Relaxed point defects in Be2GeSiN4 (I-4)

Each is one defect in a periodic cell, named by the atoms that it adds and removes. Nearby atoms may have rearranged, and its site needn't be the most stable one. Unless it was free, the lattice is the bulk crystal's, which may come from another functional.

One Si vacancy (Be24Ge12N48Si11, charge +4), loosely relaxed in r2SCAN:
95
Lattice="-6.1724 -6.1724 -4.1333 6.1724 -6.1724 -4.1333 4.1149 -4.1149 8.2666" pbc="T T T"
Be -0.027 -10.291 -6.241
N 1.091 -11.294 -5.221
N -1.119 -9.306 -5.227
N 2.979 -9.315 -5.166
Be 2.079 -10.372 -4.115
Ge -0.078 -8.252 -4.108
Ge 4.1 -8.241 -4.141
Be 2.04 -6.195 -4.137
N 3.063 -11.278 -3.071
N 5.169 -9.32 -3.066
N -5.184 -7.154 -3.056
N -1.073 -7.141 -3.052
N -3.055 -5.195 -3.075
N 1.06 -5.215 -3.061
N 5.157 -5.201 -3.073
N 3.037 -7.16 -3.049
N 0.858 -9.52 -2.909
Be -2.05 -8.225 -2.168
Be 2.082 -12.324 -2.136
Si 4.128 -10.303 -2.081
Be 6.196 -8.299 -2.128
Si -4.072 -6.194 -2.119
Si -0.004 -6.17 -2.066
Si 4.098 -6.155 -2.098
Be -2.076 -4.125 -2.06
Be 2.012 -4.095 -2.114
Be 2.156 -8.137 -1.961
N 0.226 -10.05 -1.839
N -0.835 -9.411 -1.279
N 0.84 -11.126 -1.206
N 3.113 -13.336 -1.121
N 5.08 -11.359 -1.087
N 3.135 -9.23 -1.097
N -3.119 -7.265 -1.106
N 0.979 -7.248 -1.075
N 5.033 -7.241 -1.068
N -0.973 -5.117 -1.085
N 3.131 -5.119 -1.083
N 0.963 -3.125 -1.09
Be 3.87 -3.922 -0.253
Ge 6.345 -6.395 -0.201
Be 4.108 -12.359 -0.029
Ge 6.168 -10.316 -0.003
Ge 2.082 -10.237 0.02
Be 4.109 -8.254 0.03
Ge -2.041 -6.187 -0.023
Ge 2.051 -6.158 0.016
Be -0.008 -4.12 -0.015
Ge 2.025 -2.039 -0.032
Be 0.105 -8.127 0.099
N 0.98 -13.291 1.015
N 3.098 -11.381 1.037
N -3.075 -9.225 1.004
N -0.992 -7.279 1.047
N 3.13 -3.166 1.035
N 5.08 -13.33 1.073
N 7.209 -11.399 1.087
N 0.975 -9.204 1.068
N 5.101 -9.222 1.07
N 3.097 -7.28 1.081
N 7.215 -7.247 1.108
N 0.986 -5.091 1.07
Si 2.026 -12.327 2.021
Be 8.217 -10.32 2.05
Si -2.06 -8.241 2.043
Si 2.052 -4.128 2.041
Si 6.142 -12.378 2.078
Be -0.026 -10.291 2.075
Be 4.104 -10.303 2.076
Si 2.027 -8.255 2.092
Si 6.138 -8.263 2.075
Be -0.003 -6.171 2.072
Be 3.881 -6.416 2.274
N 1.079 -11.282 3.042
N -1.105 -9.294 3.048
N 7.128 -9.307 3.04
N 5.165 -7.163 3.04
N 3.055 -5.186 3.013
N 1.091 -3.072 3.045
N 5.167 -11.345 3.102
N 3.024 -9.306 3.051
N 1.072 -7.178 3.056
Be 2.045 -10.285 4.117
Be 10.265 -10.289 4.114
Ge -0.028 -8.231 4.129
Ge 8.217 -8.234 4.097
Be 6.092 -6.162 4.132
Ge 4.159 -4.188 4.11
Be 2.12 -2.127 4.074
Ge 4.088 -8.263 4.163
Be 2.013 -6.202 4.168
N 3.034 -7.152 5.21
N 5.175 -5.221 5.215
Si 4.088 -6.183 6.204
N 3.122 -5.12 7.185

One Si vacancy (Be24Ge12N48Si11, charge -3, atomic moments summing to 0.7 μB), loosely relaxed in r2SCAN:
95
Lattice="-6.1724 -6.1724 -4.1333 6.1724 -6.1724 -4.1333 4.1149 -4.1149 8.2666" pbc="T T T"
N -0.977 -11.361 -7.185
Be -0.001 -10.277 -6.168
N 1.069 -11.267 -5.191
N -1.075 -9.288 -5.187
N 3.066 -9.287 -5.247
Be 2.056 -14.397 -4.125
Be 2.048 -10.269 -4.089
Ge 4.108 -8.227 -4.134
Be -2.053 -6.191 -4.13
Ge -0.034 -12.269 -4.04
Ge 0.042 -8.304 -4.044
N 3.077 -11.271 -3.058
N 5.174 -9.318 -3.06
N 1.257 -9.222 -3.121
N -5.181 -7.133 -3.057
N -1.061 -7.136 -3.067
N 3.092 -7.106 -3.07
N -3.067 -5.205 -3.051
N 1.052 -5.203 -3.062
Si 4.104 -10.288 -2.065
Be 2.052 -8.251 -2.085
Be 6.165 -8.212 -2.051
Si 0.002 -6.191 -2.072
Si 4.139 -6.165 -2.056
Be -2.053 -4.115 -2.072
Be 2.062 -4.126 -2.069
Be 2.044 -12.339 -2.049
Be -2.041 -8.238 -2.048
Si -4.143 -6.154 -2.041
N 3.184 -13.375 -1.063
N 5.093 -11.341 -1.072
N 3.156 -9.234 -1.067
N -3.18 -7.203 -1.067
N 0.982 -7.219 -1.078
N 5.105 -7.23 -1.078
N -0.969 -5.122 -1.082
N 3.123 -5.113 -1.101
N 0.96 -3.11 -1.084
N 1.069 -11.546 -1.011
N -1.067 -9.042 -1.021
Ge 1.988 -10.33 -0.084
Ge -1.982 -10.25 -0.092
Ge 2.064 -14.392 0.006
Be 0.02 -12.339 -0.036
Be 4.107 -12.34 0.008
Ge 6.172 -10.278 0.005
Be -0.017 -8.251 -0.049
Be 4.111 -8.234 -0.006
Ge -2.055 -6.189 0.004
Ge 2.07 -6.179 -0.005
Be -0.003 -4.118 -0.004
Be 4.128 -4.13 0.042
Ge 2.052 -2.056 0.002
N 4.919 -5.182 1.018
N 1.006 -13.344 1.117
N 5.118 -13.314 1.081
N 3.118 -11.367 1.084
N 7.231 -11.372 1.074
N -3.114 -9.218 1.081
N 0.981 -9.228 1.059
N 5.115 -9.2 1.082
N 3.086 -7.298 1.069
N 7.233 -7.267 1.07
N -0.988 -7.24 1.107
N 1.003 -5.086 1.076
N 3.094 -3.131 1.076
Be 0.003 -10.303 2.038
Si 2.037 -8.264 2.042
Be 4.119 -6.16 2.047
Si 2.079 -12.347 2.079
Si 6.169 -12.336 2.079
Be 4.105 -10.311 2.066
Be 8.248 -10.276 2.054
Si -2.049 -8.251 2.056
Si 6.176 -8.217 2.064
Be -0.003 -6.172 2.069
Si 2.066 -4.116 2.07
N 1.081 -11.29 3.057
N 5.193 -11.282 3.051
N -1.07 -9.307 3.054
N 3.01 -9.3 3.056
N 7.149 -9.28 3.057
N 1.086 -7.183 3.051
N 5.188 -7.191 3.058
N 3.016 -5.176 3.066
N 1.084 -3.056 3.054
Be -2.056 -10.284 4.133
Be 6.172 -10.294 4.127
Ge -0.003 -8.23 4.135
Ge 4.11 -8.242 4.119
Be 2.066 -6.164 4.126
N 3.058 -7.148 5.199
N 5.175 -5.201 5.189
Si 4.118 -6.159 6.175
N 3.151 -5.113 7.185

One Si vacancy (Be24Ge12N48Si11, charge -1, atomic moments summing to 2.1 μB), loosely relaxed in r2SCAN:
95
Lattice="-6.1724 -6.1724 -4.1333 6.1724 -6.1724 -4.1333 4.1149 -4.1149 8.2666" pbc="T T T"
Be 0.001 -10.283 -6.189
N 1.084 -11.277 -5.203
N -1.084 -9.29 -5.204
N 3.046 -9.288 -5.224
Ge 0.004 -12.312 -4.094
Be -2.057 -10.272 -4.122
Be 2.06 -10.3 -4.121
Ge 0 -8.261 -4.099
Ge 4.116 -8.228 -4.134
Be -6.17 -6.172 -4.134
Be -2.056 -6.181 -4.134
Be 2.057 -6.177 -4.136
N 3.065 -11.267 -3.057
N 5.174 -9.317 -3.057
N 1.229 -9.219 -3.147
N -5.178 -7.14 -3.057
N -1.063 -7.141 -3.06
N 3.072 -7.129 -3.063
N -3.059 -5.203 -3.054
N 1.058 -5.204 -3.059
N 5.186 -5.198 -3.054
Be 2.055 -12.345 -2.073
Si 4.112 -10.289 -2.066
Be -2.054 -8.233 -2.077
Be 2.057 -8.236 -2.057
Be 6.172 -8.223 -2.057
Si -4.125 -6.168 -2.059
Si 0.003 -6.182 -2.069
Si 4.129 -6.17 -2.061
Be -2.054 -4.118 -2.07
Be 2.056 -4.121 -2.068
N 3.161 -13.359 -1.071
N 5.089 -11.346 -1.074
N 3.149 -9.229 -1.074
N -3.158 -7.221 -1.071
N 0.98 -7.227 -1.076
N 5.097 -7.229 -1.073
N -0.969 -5.119 -1.079
N 3.135 -5.114 -1.087
N 0.967 -3.116 -1.081
N 1.069 -11.517 -0.984
N -1.067 -9.064 -0.99
Ge 2.062 -14.403 0.003
Be 4.111 -12.342 0.003
Ge -2.024 -10.293 -0.038
Ge 2.027 -10.287 -0.034
Ge 6.172 -10.284 0.002
Be 0.015 -8.233 -0.014
Be 4.117 -8.232 -0.001
Ge -2.055 -6.179 0.002
Ge 2.064 -6.175 -0.001
Be 0 -4.117 -0.001
Ge 2.052 -2.055 -0.002
N 4.946 -5.18 0.989
N 1.003 -13.332 1.093
N 5.114 -13.316 1.079
N 3.115 -11.367 1.076
N 7.231 -11.374 1.075
N -3.112 -9.213 1.073
N 0.989 -9.208 1.071
N 5.114 -9.202 1.08
N -0.994 -7.251 1.088
N 3.106 -7.276 1.072
N 7.235 -7.264 1.076
N 1.002 -5.087 1.076
N 3.106 -3.135 1.074
Si 2.066 -12.342 2.068
Si 6.169 -12.341 2.073
Be 0.002 -10.295 2.056
Be 4.108 -10.296 2.066
Be 8.238 -10.287 2.058
Si -2.054 -8.243 2.061
Si 2.051 -8.244 2.058
Si 6.174 -8.227 2.067
Be 0.002 -6.171 2.069
Be 4.118 -6.169 2.075
Si 2.062 -4.114 2.067
N 1.083 -11.287 3.055
N 5.194 -11.287 3.057
N -1.079 -9.298 3.055
N 3.02 -9.295 3.057
N 7.148 -9.288 3.055
N 1.086 -7.176 3.054
N 5.192 -7.183 3.059
N 3.023 -5.179 3.059
N 1.087 -3.056 3.056
Ge -0.002 -8.23 4.134
Ge 4.111 -8.24 4.129
Be 2.06 -6.17 4.131
Be 6.161 -6.179 4.124
Be 2.058 -2.059 4.135
N 3.055 -7.148 5.205
N 5.177 -5.207 5.202
Si 4.114 -6.17 6.19
N 3.148 -5.113 7.187

One Si vacancy (Be24Ge12N48Si11, charge +1, atomic moments summing to 0.8 μB), loosely relaxed in r2SCAN:
95
Lattice="-6.1724 -6.1724 -4.1333 6.1724 -6.1724 -4.1333 4.1149 -4.1149 8.2666" pbc="T T T"
Be -0.008 -10.315 -6.21
N 1.048 -11.295 -5.18
N -1.111 -9.304 -5.224
N 2.991 -9.312 -5.183
Be 2.024 -10.352 -4.104
Ge -0.035 -8.292 -4.087
Ge 4.105 -8.248 -4.139
Be -2.075 -6.183 -4.129
Be 2.048 -6.198 -4.145
N 3.057 -11.274 -3.069
N 5.174 -9.326 -3.067
N -1.064 -7.153 -3.057
N 3.035 -7.168 -3.065
N 1.059 -5.213 -3.069
N 5.156 -5.212 -3.076
N -3.082 -5.217 -3.046
N 0.983 -9.402 -2.892
Be 2.02 -12.327 -2.144
Si 4.121 -10.301 -2.082
Be -2.026 -8.252 -2.123
Be 6.168 -8.23 -2.055
Si 0 -6.178 -2.069
Si 4.117 -6.201 -2.083
Be -2.082 -4.136 -2.061
Be 2.033 -4.105 -2.107
N 0.14 -10.175 -1.959
Be 2.069 -8.23 -2.027
Si -4.151 -6.187 -2.04
N 0.88 -11.173 -1.185
N -0.809 -9.311 -1.17
N 3.116 -13.342 -1.119
N 5.084 -11.366 -1.092
N 3.156 -9.231 -1.089
N -3.131 -7.265 -1.097
N 0.983 -7.232 -1.079
N 5.074 -7.243 -1.083
N -0.975 -5.121 -1.086
N 3.13 -5.123 -1.103
N 0.972 -3.122 -1.089
Be 3.979 -4.025 -0.183
Ge -1.997 -10.317 -0.058
Be 4.103 -12.36 -0.029
Ge 2.059 -10.254 -0.017
Ge 6.168 -10.308 -0.01
Be 0.05 -8.231 -0.01
Be 4.13 -8.242 -0.016
Ge -2.059 -6.189 -0.019
Ge 2.056 -6.173 -0.003
Be -0.006 -4.12 -0.01
Ge 2.043 -2.051 -0.006
Ge 6.015 -6.057 0.103
N 0.988 -13.293 1.019
N 3.099 -11.378 1.04
N -3.09 -9.223 1.007
N -0.994 -7.285 1.04
N 3.144 -3.184 1.042
N 5.088 -13.331 1.066
N 7.216 -11.402 1.074
N 0.992 -9.208 1.074
N 5.105 -9.228 1.073
N 3.104 -7.282 1.072
N 7.192 -7.234 1.058
N 0.997 -5.096 1.067
N 0.985 -0.986 1.077
Si 2.041 -12.335 2.032
Be 8.229 -10.312 2.037
Si -2.066 -8.243 2.033
Si 6.171 -8.239 2.038
Si 2.059 -4.133 2.048
Si 6.149 -12.376 2.071
Be -0.014 -10.293 2.061
Be 4.104 -10.31 2.069
Si 2.039 -8.253 2.075
Be -0.004 -6.188 2.055
Be 3.984 -6.35 2.171
N 1.079 -11.292 3.047
N -1.103 -9.296 3.043
N 7.134 -9.306 3.032
N 5.177 -7.175 3.033
N 3.068 -5.197 3.008
N 1.094 -3.081 3.044
N 5.171 -11.345 3.091
N 3.021 -9.306 3.057
N 1.078 -7.185 3.057
Ge 4.102 -8.253 4.14
Ge -0.02 -8.247 4.134
Ge 8.222 -8.242 4.101
Be 2.039 -6.198 4.143
Be 6.125 -6.14 4.082
Be 2.04 -2.055 4.103
N 3.043 -7.157 5.206
N 5.175 -5.216 5.196
Si 4.104 -6.18 6.191
N 3.131 -5.126 7.178
Be 4.1 -4.126 8.254

One Si vacancy (Be24Ge12N48Si11, charge +3, atomic moments summing to 0.8 μB), loosely relaxed in r2SCAN:
95
Lattice="-6.1724 -6.1724 -4.1333 6.1724 -6.1724 -4.1333 4.1149 -4.1149 8.2666" pbc="T T T"
Be -0.028 -10.291 -6.235
N 1.087 -11.287 -5.214
N -1.117 -9.305 -5.223
N 2.983 -9.312 -5.171
Be 2.056 -10.342 -4.089
Ge -0.054 -8.274 -4.088
Ge 4.099 -8.239 -4.141
Be 2.04 -6.198 -4.137
N 3.059 -11.273 -3.068
N 5.168 -9.318 -3.064
N -5.185 -7.153 -3.054
N 3.034 -7.163 -3.051
N -1.07 -7.145 -3.054
N -3.06 -5.198 -3.068
N 1.06 -5.212 -3.062
N 5.155 -5.204 -3.071
N 0.944 -9.435 -2.895
Be 2.056 -12.304 -2.117
Si 4.121 -10.299 -2.074
Be 6.194 -8.291 -2.116
Be -2.029 -8.242 -2.143
Si -4.08 -6.196 -2.106
Si -0.003 -6.174 -2.065
Si 4.09 -6.163 -2.098
Be -2.076 -4.124 -2.057
Be 2.015 -4.093 -2.112
Be 2.089 -8.203 -2.008
N 0.183 -10.116 -1.9
N 0.866 -11.157 -1.194
N -0.807 -9.337 -1.196
N 3.113 -13.337 -1.119
N 5.081 -11.362 -1.089
N 3.144 -9.228 -1.087
N -3.121 -7.262 -1.101
N 0.98 -7.237 -1.078
N 5.035 -7.24 -1.067
N -0.976 -5.116 -1.084
N 3.132 -5.12 -1.08
N 0.964 -3.12 -1.089
Ge 6.323 -6.363 -0.174
Be 3.879 -3.926 -0.246
Be 4.104 -12.357 -0.026
Ge -1.993 -10.333 -0.047
Ge 2.064 -10.251 0.001
Ge 6.166 -10.317 -0.006
Be 4.101 -8.259 0.023
Be 0.058 -8.204 0.017
Ge -2.044 -6.185 -0.014
Ge 2.041 -6.171 0.009
Be -0.009 -4.119 -0.014
Ge 2.03 -2.039 -0.026
N 0.982 -13.289 1.019
N 3.101 -11.377 1.041
N -3.08 -9.226 1.006
N -0.991 -7.283 1.043
N 3.132 -3.168 1.04
N 5.084 -13.331 1.072
N 7.21 -11.398 1.084
N 0.982 -9.206 1.07
N 5.102 -9.224 1.071
N 3.099 -7.277 1.081
N 7.213 -7.249 1.105
N 0.988 -5.091 1.069
Si 2.034 -12.325 2.024
Be 8.224 -10.315 2.043
Si -2.061 -8.239 2.038
Si 2.054 -4.133 2.043
Si 6.142 -12.374 2.079
Be -0.021 -10.289 2.065
Be 4.101 -10.31 2.076
Si 2.024 -8.258 2.083
Si 6.138 -8.263 2.074
Be -0.005 -6.181 2.062
Be 3.886 -6.412 2.271
N 1.078 -11.284 3.045
N -1.106 -9.294 3.047
N 7.131 -9.305 3.04
N 5.165 -7.167 3.039
N 3.056 -5.187 3.017
N 1.092 -3.075 3.045
N 5.166 -11.344 3.1
N 3.022 -9.305 3.053
N 1.074 -7.178 3.057
Be 2.048 -10.292 4.122
Be 10.266 -10.289 4.114
Ge -0.025 -8.234 4.127
Ge 8.218 -8.232 4.101
Be 6.111 -6.144 4.106
Be 2.113 -2.119 4.076
Ge 4.088 -8.261 4.16
Be 2.021 -6.198 4.161
N 3.035 -7.152 5.21
N 5.174 -5.217 5.206
Si 4.094 -6.176 6.196
N 3.125 -5.12 7.184

One Si vacancy (Be24Ge12N48Si11, charge +4), loosely relaxed in HSE06:
95
Lattice="-6.1724 -6.1724 -4.1333 6.1724 -6.1724 -4.1333 4.1149 -4.1149 8.2666" pbc="T T T"
Be -0.027 -10.29 -6.246
N 1.095 -11.303 -5.224
N -1.122 -9.3 -5.231
N 2.98 -9.314 -5.161
Be 2.083 -10.384 -4.121
Ge -0.084 -8.257 -4.106
Ge 4.1 -8.241 -4.14
Be 2.04 -6.195 -4.134
N 3.065 -11.281 -3.073
N 5.167 -9.319 -3.071
N -5.181 -7.153 -3.058
N -1.072 -7.145 -3.05
N -3.054 -5.191 -3.083
N 1.059 -5.214 -3.061
N 5.158 -5.194 -3.076
N 3.044 -7.159 -3.047
N 0.811 -9.546 -2.915
Be -2.059 -8.218 -2.173
Be 2.084 -12.325 -2.141
Si 4.129 -10.302 -2.081
Be 6.192 -8.303 -2.135
Si -4.066 -6.19 -2.124
Si -0.002 -6.17 -2.066
Si 4.104 -6.15 -2.099
Be -2.073 -4.124 -2.062
Be 2.013 -4.098 -2.113
Be 2.181 -8.115 -1.941
N 0.219 -10.039 -1.835
N -0.822 -9.431 -1.284
N 0.832 -11.105 -1.201
N 3.11 -13.338 -1.122
N 5.084 -11.356 -1.085
N 3.134 -9.23 -1.095
N -3.115 -7.262 -1.105
N 0.985 -7.246 -1.072
N 5.032 -7.234 -1.062
N -0.974 -5.12 -1.083
N 3.132 -5.121 -1.078
N 0.966 -3.124 -1.089
Be 3.865 -3.917 -0.263
Ge 6.367 -6.418 -0.216
Be 4.107 -12.358 -0.032
Ge 6.168 -10.316 -0.001
Ge 2.073 -10.239 0.013
Be 4.109 -8.254 0.033
Ge -2.04 -6.184 -0.023
Ge 2.051 -6.156 0.02
Be -0.009 -4.12 -0.016
Ge 2.022 -2.038 -0.033
Be 0.106 -8.126 0.103
N 0.981 -13.294 1.013
N 3.092 -11.375 1.029
N -3.066 -9.225 0.997
N -0.993 -7.275 1.044
N 3.127 -3.162 1.03
N 5.084 -13.332 1.071
N 7.207 -11.397 1.086
N 0.978 -9.203 1.067
N 5.103 -9.224 1.068
N 3.094 -7.275 1.084
N 7.21 -7.243 1.116
N 0.991 -5.089 1.069
Si 2.026 -12.323 2.017
Si -2.057 -8.241 2.043
Si 2.052 -4.123 2.044
Si 6.141 -12.378 2.08
Be -0.025 -10.291 2.077
Be 4.101 -10.305 2.075
Be 8.215 -10.321 2.05
Si 2.026 -8.256 2.092
Si 6.134 -8.263 2.078
Be -0.002 -6.169 2.072
Be 3.876 -6.422 2.283
N 1.074 -11.285 3.044
N -1.1 -9.292 3.05
N 7.131 -9.304 3.042
N 3.064 -5.18 3.011
N 5.164 -11.351 3.109
N 3.025 -9.306 3.052
N 1.072 -7.176 3.059
N 5.159 -7.17 3.052
N 1.087 -3.07 3.051
Be 2.044 -10.283 4.113
Be 10.264 -10.286 4.112
Ge -0.027 -8.228 4.126
Ge 8.218 -8.234 4.096
Be 6.086 -6.171 4.144
Ge 4.166 -4.188 4.11
Be 2.13 -2.134 4.071
Ge 4.085 -8.269 4.165
Be 2.013 -6.203 4.169
N 3.036 -7.154 5.209
N 5.17 -5.222 5.217
Si 4.084 -6.184 6.208
N 3.118 -5.121 7.189

One Si vacancy (Be24Ge12N48Si11, charge +3, atomic moments summing to 0.8 μB), loosely relaxed in HSE06:
95
Lattice="-6.1724 -6.1724 -4.1333 6.1724 -6.1724 -4.1333 4.1149 -4.1149 8.2666" pbc="T T T"
Be -0.03 -10.293 -6.237
N 1.091 -11.298 -5.218
N -1.117 -9.301 -5.225
N 2.982 -9.312 -5.168
Be 2.053 -10.347 -4.088
Ge -0.053 -8.277 -4.089
Ge 4.098 -8.24 -4.141
Be 2.039 -6.198 -4.135
N 3.059 -11.275 -3.067
N 5.165 -9.321 -3.07
N -5.18 -7.154 -3.055
N 3.038 -7.162 -3.051
N -1.068 -7.149 -3.054
N -3.054 -5.192 -3.079
N 1.056 -5.211 -3.06
N 5.152 -5.202 -3.073
N 0.935 -9.428 -2.894
Be 2.054 -12.301 -2.115
Si 4.12 -10.298 -2.072
Be 6.192 -8.299 -2.128
Be -2.026 -8.243 -2.141
Si -4.066 -6.19 -2.118
Si -0.003 -6.177 -2.063
Si 4.092 -6.161 -2.095
Be -2.076 -4.123 -2.057
Be 2.013 -4.094 -2.113
Be 2.093 -8.2 -2.006
N 0.195 -10.094 -1.884
N 0.864 -11.144 -1.186
N -0.8 -9.335 -1.189
N 3.11 -13.338 -1.118
N 5.083 -11.36 -1.088
N 3.144 -9.226 -1.083
N -3.12 -7.259 -1.101
N 0.985 -7.234 -1.072
N 5.034 -7.239 -1.064
N -0.979 -5.12 -1.083
N 3.13 -5.123 -1.076
N 0.964 -3.118 -1.09
Be 3.87 -3.919 -0.258
Ge 6.359 -6.411 -0.212
Be 4.103 -12.356 -0.026
Ge -1.989 -10.331 -0.049
Ge 6.166 -10.317 -0.005
Ge 2.062 -10.249 0.001
Be 4.098 -8.26 0.027
Be 0.055 -8.204 0.019
Ge -2.046 -6.184 -0.011
Ge 2.043 -6.171 0.013
Be -0.01 -4.121 -0.017
Ge 2.031 -2.041 -0.029
N 0.982 -13.292 1.018
N 3.098 -11.374 1.038
N -3.074 -9.229 1.002
N -0.994 -7.28 1.043
N 3.131 -3.165 1.035
N 5.084 -13.334 1.074
N 7.208 -11.396 1.083
N 0.983 -9.206 1.071
N 5.105 -9.225 1.069
N 3.095 -7.275 1.087
N 7.209 -7.246 1.11
N 0.989 -5.092 1.068
Si 2.033 -12.324 2.021
Be 8.223 -10.316 2.044
Si -2.063 -8.238 2.038
Si 2.054 -4.131 2.04
Si 6.141 -12.374 2.08
Be -0.021 -10.288 2.065
Be 4.099 -10.311 2.075
Si 2.022 -8.259 2.085
Si 6.134 -8.262 2.076
Be -0.006 -6.181 2.062
Be 3.874 -6.418 2.283
N 1.076 -11.286 3.045
N -1.105 -9.291 3.048
N 7.131 -9.302 3.041
N 5.158 -7.17 3.045
N 3.059 -5.18 3.016
N 1.09 -3.073 3.047
N 5.165 -11.346 3.103
N 3.024 -9.304 3.055
N 1.072 -7.178 3.06
Be 2.051 -10.294 4.118
Be 10.265 -10.288 4.113
Ge -0.027 -8.231 4.125
Ge 8.216 -8.23 4.1
Be 6.108 -6.146 4.11
Be 2.123 -2.126 4.076
Ge 4.086 -8.263 4.162
Be 2.02 -6.198 4.162
N 3.035 -7.153 5.21
N 5.171 -5.215 5.205
Si 4.092 -6.176 6.194
N 3.123 -5.122 7.185

One Si vacancy (Be24Ge12N48Si11, charge +2), loosely relaxed in HSE06:
95
Lattice="-6.1724 -6.1724 -4.1333 6.1724 -6.1724 -4.1333 4.1149 -4.1149 8.2666" pbc="T T T"
Be -0.026 -10.288 -6.228
N 1.086 -11.281 -5.201
N -1.117 -9.297 -5.221
N 2.996 -9.303 -5.171
Ge 0.12 -12.461 -4.235
Be 2.045 -10.318 -4.078
Ge -0.026 -8.3 -4.077
Ge 4.104 -8.233 -4.135
Be -2.061 -6.186 -4.139
Be 2.041 -6.198 -4.134
N 3.062 -11.271 -3.063
N 5.171 -9.31 -3.062
N -1.061 -7.159 -3.057
N -3.063 -5.197 -3.066
N 1.057 -5.208 -3.06
N 5.154 -5.201 -3.068
N 3.04 -7.164 -3.048
N -5.181 -7.147 -3.049
N 0.975 -9.416 -2.902
Be 2.044 -12.301 -2.099
Si 4.119 -10.291 -2.069
Be -2.006 -8.27 -2.129
Be 6.193 -8.267 -2.096
Si -4.083 -6.189 -2.089
Si -0.003 -6.182 -2.064
Si 4.093 -6.163 -2.088
Be -2.075 -4.122 -2.055
Be 2.019 -4.093 -2.109
N 0.095 -10.254 -2.038
Be 2.054 -8.242 -2.021
N 0.88 -11.182 -1.196
N -0.799 -9.351 -1.202
N 3.116 -13.343 -1.114
N 5.088 -11.36 -1.089
N 3.157 -9.22 -1.074
N -3.121 -7.259 -1.093
N 0.985 -7.228 -1.073
N -0.978 -5.119 -1.082
N 3.13 -5.119 -1.071
N 0.966 -3.112 -1.089
N 5.051 -7.208 -1.038
Be 3.89 -3.929 -0.239
Ge -1.979 -10.315 -0.075
Be 4.101 -12.352 -0.026
Ge 2.033 -10.254 -0.036
Ge 6.166 -10.314 -0.005
Be 0.047 -8.251 -0.029
Be 4.102 -8.253 0.023
Ge -2.048 -6.182 -0.009
Ge 2.037 -6.175 0.009
Be -0.009 -4.116 -0.013
Ge 2.03 -2.038 -0.019
N 0.987 -13.294 1.021
N 3.088 -11.367 1.029
N -3.075 -9.23 1.002
N -0.993 -7.288 1.034
N 3.124 -3.167 1.035
N 5.089 -13.331 1.073
N 7.21 -11.395 1.08
N 0.986 -9.21 1.07
N 5.107 -9.225 1.071
N 3.095 -7.269 1.087
N 7.213 -7.246 1.105
N 0.989 -5.091 1.069
Si 2.039 -12.32 2.025
Be 8.23 -10.312 2.038
Si -2.061 -8.243 2.033
Si 2.052 -4.13 2.046
Si 6.146 -12.369 2.082
Be -0.018 -10.29 2.058
Be 4.092 -10.313 2.07
Si 2.022 -8.262 2.078
Si 6.139 -8.259 2.073
Be -0.007 -6.188 2.056
Be 3.889 -6.401 2.269
N 1.073 -11.286 3.049
N 7.135 -9.299 3.042
N 5.156 -7.175 3.044
N 3.053 -5.186 3.018
N 5.166 -11.344 3.099
N -1.101 -9.293 3.05
N 3.021 -9.304 3.058
N 1.073 -7.182 3.061
N 1.088 -3.072 3.052
Be 10.267 -10.287 4.118
Ge -0.025 -8.234 4.129
Ge 8.221 -8.231 4.104
Be 6.125 -6.138 4.086
Be 2.105 -2.107 4.084
Ge 4.089 -8.265 4.159
Be 2.025 -6.195 4.156
N 3.04 -7.152 5.207
N 5.171 -5.213 5.192
Si 4.098 -6.169 6.188
N 3.127 -5.118 7.184
